Relaxed surfaces of LaRhGe2 (Cmcm)

Miller indices refer to the conventional cell with roughly a = 4.4 Å, b = 17.1 Å, c = 4.4 Å. A slab's termination, or an adsorbate's site, needn't be the most stable one. Unless it was free, the lattice is the bulk crystal's, which may come from another functional.

A (131) slab with C added as an adsorbate (1 C, 12 Ge, 6 La and 6 Rh atoms), relaxed in RPBE with the first 13 atoms held:
25
Lattice="6.256 0 0 -1.5291 9.9516 0 0 0 22.7646" pbc="T T F"
Ge 2.958 8.458 6.809
Ge 0.946 4.71 7.116
Rh 2.763 0.18 7.314
La 5.75 1.693 7.316
Ge -0.738 8.646 7.411
Ge 2.613 2.692 7.59
La 4.174 5.625 7.668
Rh 1.186 7.083 8.043
Rh 3.744 8.925 9.286
Ge 3.952 3.233 9.829
La 2.334 0.218 9.99
Ge -0.682 7.268 9.988
Ge 2.351 7.108 10.276
La 0.85 4.187 10.23
Ge 5.483 1.19 10.442
Rh 4.097 5.426 11.128
Rh 0.628 7.44 12.18
C 5.26 6.343 12.53
Ge 0.517 1.858 12.606
La 3.866 8.619 12.641
Rh 0.067 4.601 12.846
La 3.605 2.689 12.937
Ge 2.257 5.703 12.943
Ge 0.715 9.739 13.145
Ge 4.409 5.592 14.238

A (131) slab (12 Ge, 6 La and 6 Rh atoms), relaxed in RPBE with the first 13 atoms held:
24
Lattice="6.256 0 0 -1.5291 9.9516 0 0 0 22.7646" pbc="T T F"
Ge 2.958 8.458 6.809
Ge 0.946 4.71 7.116
Rh 2.763 0.18 7.314
La 5.75 1.693 7.316
Ge -0.738 8.646 7.411
Ge 2.613 2.692 7.59
La 4.174 5.625 7.668
Rh 1.186 7.083 8.043
Rh 3.744 8.925 9.286
Ge 3.952 3.233 9.829
La 2.334 0.218 9.99
Ge -0.682 7.268 9.988
Ge 2.351 7.108 10.276
La 0.867 4.2 10.282
Ge 5.498 1.19 10.442
Rh 4.179 5.453 10.972
Rh 0.488 7.298 12.217
La 3.75 8.75 12.602
Ge 0.576 1.729 12.69
Ge 2.417 5.738 12.858
La 3.696 2.731 12.954
Rh 0.451 4.246 12.954
Ge 0.721 9.666 13.148
Ge 4.973 5.914 13.452

A (131) slab with CH3 added as an adsorbate (1 C, 12 Ge, 3 H, 6 La and 6 Rh atoms), relaxed in RPBE with the first 13 atoms held:
28
Lattice="6.256 0 0 -1.5291 9.9516 0 0 0 22.7646" pbc="T T F"
Ge 2.958 8.458 6.809
Ge 0.946 4.71 7.116
Rh 2.763 0.18 7.314
La 5.75 1.693 7.316
Ge -0.738 8.646 7.411
Ge 2.613 2.692 7.59
La 4.174 5.625 7.668
Rh 1.186 7.083 8.043
Rh 3.744 8.925 9.286
Ge 3.952 3.233 9.829
La 2.334 0.218 9.99
Ge -0.682 7.268 9.988
Ge 2.351 7.108 10.276
La 0.869 4.207 10.262
Ge 5.556 1.229 10.382
Rh 4.192 5.451 10.993
Rh 0.491 7.288 12.211
La 3.799 8.764 12.511
Ge 0.465 1.771 12.696
La 3.697 2.84 12.927
Rh 0.422 4.29 12.931
Ge 2.414 5.783 12.867
Ge 0.73 9.699 13.122
Ge 4.983 5.982 13.483
C 0.707 9.746 15.184
H 2.364 0.812 15.581
H 1.521 9.108 15.559
H -0.24 9.344 15.567
